Relaxed structures from a DFT study of SiHCl2 adsorbed on Cu(111)

They can include metastable forms and reference structures, such as a clean host or a free molecule. Learned potentials proposed many of the starting structures, and made any amorphous part.

A slab (Cl2Cu64HSi), relaxed in rev-vdW-DF2 with the first 32 atoms held:
68
Lattice="10.2041 0 0 -5.102 8.837 0 0 0 22.5" pbc="T T F"
Cu 1.276 0.736 6
Cu 3.826 0.736 6
Cu 6.378 0.736 6
Cu 8.929 0.736 6
Cu 0 2.946 6
Cu 2.551 2.946 6
Cu 5.102 2.946 6
Cu 7.653 2.946 6
Cu -1.276 5.155 6
Cu 1.275 5.155 6
Cu 3.826 5.155 6
Cu 6.378 5.155 6
Cu -2.551 7.364 6
Cu 0 7.364 6
Cu 2.551 7.364 6
Cu 5.102 7.364 6
Cu 0 0 8.083
Cu 2.551 0 8.083
Cu 5.102 0 8.083
Cu 7.653 0 8.083
Cu -1.276 2.209 8.083
Cu 1.275 2.209 8.083
Cu 3.826 2.209 8.083
Cu 6.378 2.209 8.083
Cu -2.551 4.418 8.083
Cu 0 4.418 8.083
Cu 2.551 4.418 8.083
Cu 5.102 4.418 8.083
Cu -3.827 6.628 8.083
Cu -1.276 6.628 8.083
Cu 1.276 6.628 8.083
Cu 3.826 6.628 8.083
Cu 2.516 1.491 10.14
Cu 5.069 1.492 10.149
Cu 7.619 1.491 10.149
Cu -1.312 3.704 10.145
Cu 3.795 3.702 10.147
Cu 6.349 3.706 10.149
Cu -2.571 5.907 10.145
Cu 5.071 5.916 10.141
Cu -3.86 8.122 10.145
Cu -1.308 8.113 10.147
Cu 3.795 8.122 10.141
Cu -0.036 1.5 10.151
Cu 1.237 3.716 10.174
Cu -0.02 5.907 10.163
Cu 2.505 5.907 10.168
Cu 1.239 8.117 10.157
Cu 1.232 0.763 12.204
Cu 3.782 0.764 12.206
Cu 6.331 0.765 12.214
Cu 8.882 0.762 12.207
Cu 2.526 2.949 12.192
Cu -0.059 2.954 12.212
Cu 5.064 2.966 12.214
Cu 7.592 2.962 12.203
Cu -1.351 5.18 12.223
Cu 3.816 5.179 12.196
Cu 6.331 5.181 12.208
Cu -2.609 7.4 12.204
Cu -0.057 7.414 12.213
Cu 2.523 7.416 12.194
Cu 5.061 7.395 12.207
Cu 1.294 5.186 12.294
H 1.407 5.2 14.02
Si -0.191 5.188 14.184
Cl -0.413 3.52 15.427
Cl -0.424 6.859 15.421

A slab (Cl2Cu64HSi), relaxed in rev-vdW-DF2 with the first 32 atoms held:
68
Lattice="10.2041 0 0 -5.102 8.837 0 0 0 22.5" pbc="T T F"
Cu 1.276 0.736 6
Cu 3.826 0.736 6
Cu 6.378 0.736 6
Cu 8.929 0.736 6
Cu 0 2.946 6
Cu 2.551 2.946 6
Cu 5.102 2.946 6
Cu 7.653 2.946 6
Cu -1.276 5.155 6
Cu 1.275 5.155 6
Cu 3.826 5.155 6
Cu 6.378 5.155 6
Cu -2.551 7.364 6
Cu 0 7.364 6
Cu 2.551 7.364 6
Cu 5.102 7.364 6
Cu 0 0 8.083
Cu 2.551 0 8.083
Cu 5.102 0 8.083
Cu 7.653 0 8.083
Cu -1.276 2.209 8.083
Cu 1.275 2.209 8.083
Cu 3.826 2.209 8.083
Cu 6.378 2.209 8.083
Cu -2.551 4.418 8.083
Cu 0 4.418 8.083
Cu 2.551 4.418 8.083
Cu 5.102 4.418 8.083
Cu -3.827 6.628 8.083
Cu -1.276 6.628 8.083
Cu 1.276 6.628 8.083
Cu 3.826 6.628 8.083
Cu 2.515 1.488 10.149
Cu 7.623 1.49 10.146
Cu 1.251 3.698 10.123
Cu 6.346 3.701 10.147
Cu 5.067 5.915 10.142
Cu -3.864 8.119 10.141
Cu -1.31 8.118 10.145
Cu 1.247 8.12 10.146
Cu 3.793 8.118 10.14
Cu -0.035 1.511 10.163
Cu 5.07 1.49 10.152
Cu -1.305 3.708 10.161
Cu 3.793 3.703 10.153
Cu -2.569 5.901 10.17
Cu -0.037 5.902 10.167
Cu 2.5 5.901 10.167
Cu 1.234 0.756 12.206
Cu 3.789 0.758 12.211
Cu 6.339 0.758 12.216
Cu 8.888 0.759 12.205
Cu -0.024 2.98 12.24
Cu 2.526 2.953 12.202
Cu 5.065 2.964 12.211
Cu 7.606 2.955 12.194
Cu 1.227 5.154 12.243
Cu 3.792 5.178 12.204
Cu 6.319 5.176 12.195
Cu -2.6 7.403 12.193
Cu -0.035 7.402 12.188
Cu 2.51 7.391 12.202
Cu 5.055 7.392 12.205
Cu -1.336 5.187 12.3
Si 0.259 4.173 14.302
Cl -1.421 5.335 14.965
H 0.113 2.962 15.166
Cl 1.903 5.155 15.21

A slab (Cl2Cu64HSi), relaxed in rev-vdW-DF2 with the first 32 atoms held:
68
Lattice="10.2041 0 0 -5.102 8.837 0 0 0 22.5" pbc="T T F"
Cu 1.276 0.736 6
Cu 3.826 0.736 6
Cu 6.378 0.736 6
Cu 8.929 0.736 6
Cu 0 2.946 6
Cu 2.551 2.946 6
Cu 5.102 2.946 6
Cu 7.653 2.946 6
Cu -1.276 5.155 6
Cu 1.275 5.155 6
Cu 3.826 5.155 6
Cu 6.378 5.155 6
Cu -2.551 7.364 6
Cu 0 7.364 6
Cu 2.551 7.364 6
Cu 5.102 7.364 6
Cu 0 0 8.083
Cu 2.551 0 8.083
Cu 5.102 0 8.083
Cu 7.653 0 8.083
Cu -1.276 2.209 8.083
Cu 1.275 2.209 8.083
Cu 3.826 2.209 8.083
Cu 6.378 2.209 8.083
Cu -2.551 4.418 8.083
Cu 0 4.418 8.083
Cu 2.551 4.418 8.083
Cu 5.102 4.418 8.083
Cu -3.827 6.628 8.083
Cu -1.276 6.628 8.083
Cu 1.276 6.628 8.083
Cu 3.826 6.628 8.083
Cu -0.031 1.49 10.149
Cu 2.523 1.492 10.149
Cu 1.243 3.703 10.144
Cu 6.355 3.703 10.139
Cu -0.033 5.912 10.143
Cu 2.519 5.908 10.146
Cu -3.856 8.12 10.148
Cu -1.308 8.117 10.141
Cu 1.24 8.121 10.143
Cu 3.79 8.117 10.141
Cu 5.069 1.503 10.157
Cu 7.614 1.5 10.164
Cu -1.32 3.696 10.168
Cu 3.807 3.696 10.15
Cu -2.596 5.902 10.166
Cu 5.078 5.899 10.16
Cu 6.327 0.739 12.2
Cu 8.896 0.747 12.195
Cu 1.241 0.759 12.212
Cu 3.784 0.758 12.205
Cu -0.026 2.967 12.197
Cu 2.513 2.968 12.203
Cu 5.074 2.978 12.24
Cu -1.3 5.189 12.195
Cu 1.233 5.178 12.208
Cu 3.762 5.183 12.207
Cu -2.588 7.395 12.201
Cu -0.044 7.387 12.21
Cu 2.506 7.386 12.203
Cu 5.057 7.395 12.194
Cu 7.618 2.964 12.271
Cu 6.33 5.172 12.264
Si 6.011 3.615 14.308
Cl 7.819 2.721 15.018
Cl 6.156 5.601 15.07
H 5.01 3.014 15.241

A slab (Cl2Cu64HSi), relaxed in rev-vdW-DF2 with the first 32 atoms held:
68
Lattice="10.2041 0 0 -5.102 8.837 0 0 0 22.5" pbc="T T F"
Cu 1.276 0.736 6
Cu 3.826 0.736 6
Cu 6.378 0.736 6
Cu 8.929 0.736 6
Cu 0 2.946 6
Cu 2.551 2.946 6
Cu 5.102 2.946 6
Cu 7.653 2.946 6
Cu -1.276 5.155 6
Cu 1.275 5.155 6
Cu 3.826 5.155 6
Cu 6.378 5.155 6
Cu -2.551 7.364 6
Cu 0 7.364 6
Cu 2.551 7.364 6
Cu 5.102 7.364 6
Cu 0 0 8.083
Cu 2.551 0 8.083
Cu 5.102 0 8.083
Cu 7.653 0 8.083
Cu -1.276 2.209 8.083
Cu 1.275 2.209 8.083
Cu 3.826 2.209 8.083
Cu 6.378 2.209 8.083
Cu -2.551 4.418 8.083
Cu 0 4.418 8.083
Cu 2.551 4.418 8.083
Cu 5.102 4.418 8.083
Cu -3.827 6.628 8.083
Cu -1.276 6.628 8.083
Cu 1.276 6.628 8.083
Cu 3.826 6.628 8.083
Cu -0.031 1.497 10.141
Cu 2.531 1.488 10.146
Cu -1.306 3.703 10.141
Cu 1.242 3.703 10.144
Cu 3.794 3.695 10.146
Cu -2.585 5.91 10.15
Cu 2.516 5.909 10.14
Cu 5.069 5.91 10.149
Cu -3.855 8.124 10.148
Cu -1.312 8.121 10.143
Cu 3.795 8.121 10.147
Cu 5.081 1.488 10.164
Cu 7.607 1.488 10.168
Cu 6.341 3.699 10.156
Cu -0.036 5.918 10.152
Cu 1.237 8.135 10.174
Cu 1.228 0.762 12.208
Cu 3.751 0.758 12.222
Cu 8.918 0.761 12.196
Cu -0.04 2.976 12.206
Cu 2.494 2.98 12.204
Cu 5.046 2.996 12.21
Cu 7.625 2.998 12.194
Cu -1.322 5.18 12.206
Cu 1.232 5.181 12.204
Cu 3.782 5.183 12.206
Cu 6.33 5.183 12.214
Cu -2.614 7.379 12.203
Cu -0.06 7.373 12.213
Cu 2.526 7.368 12.192
Cu 5.063 7.385 12.214
Cu 6.396 0.769 12.295
H 6.506 0.788 14.022
Si 4.909 0.735 14.185
Cl 4.636 2.394 15.429
Cl -0.38 7.894 15.42

A slab (Cl2Cu64HSi), relaxed in rev-vdW-DF2 with the first 32 atoms held:
68
Lattice="10.2041 0 0 -5.102 8.837 0 0 0 22.5" pbc="T T F"
Cu 1.276 0.736 6
Cu 3.826 0.736 6
Cu 6.378 0.736 6
Cu 8.929 0.736 6
Cu 0 2.946 6
Cu 2.551 2.946 6
Cu 5.102 2.946 6
Cu 7.653 2.946 6
Cu -1.276 5.155 6
Cu 1.275 5.155 6
Cu 3.826 5.155 6
Cu 6.378 5.155 6
Cu -2.551 7.364 6
Cu 0 7.364 6
Cu 2.551 7.364 6
Cu 5.102 7.364 6
Cu 0 0 8.083
Cu 2.551 0 8.083
Cu 5.102 0 8.083
Cu 7.653 0 8.083
Cu -1.276 2.209 8.083
Cu 1.275 2.209 8.083
Cu 3.826 2.209 8.083
Cu 6.378 2.209 8.083
Cu -2.551 4.418 8.083
Cu 0 4.418 8.083
Cu 2.551 4.418 8.083
Cu 5.102 4.418 8.083
Cu -3.827 6.628 8.083
Cu -1.276 6.628 8.083
Cu 1.276 6.628 8.083
Cu 3.826 6.628 8.083
Cu -0.031 1.488 10.149
Cu 2.52 1.493 10.142
Cu 5.067 1.491 10.143
Cu 7.618 1.491 10.144
Cu -1.306 3.7 10.149
Cu 1.244 3.698 10.149
Cu -0.033 5.915 10.141
Cu 5.074 5.9 10.138
Cu -1.311 8.121 10.143
Cu 1.245 8.119 10.146
Cu 3.794 3.716 10.166
Cu 6.343 3.713 10.168
Cu -2.595 5.911 10.165
Cu 2.531 5.909 10.159
Cu -3.87 8.114 10.158
Cu 3.804 8.111 10.15
Cu 1.235 0.761 12.205
Cu 3.783 0.763 12.21
Cu 6.335 0.762 12.208
Cu 8.89 0.758 12.202
Cu -0.036 2.964 12.212
Cu 2.506 2.963 12.202
Cu 5.058 2.95 12.196
Cu 7.622 2.957 12.196
Cu -1.301 5.178 12.195
Cu 1.228 5.178 12.194
Cu -2.58 7.406 12.201
Cu -0.043 7.391 12.204
Cu 2.493 7.406 12.207
Cu 5.057 7.372 12.241
Cu 3.79 5.19 12.259
Cu 6.344 5.175 12.275
Si 4.932 6.214 14.306
Cl 6.608 5.087 15.011
Cl 3.282 5.131 15.103
H 4.981 7.396 15.218
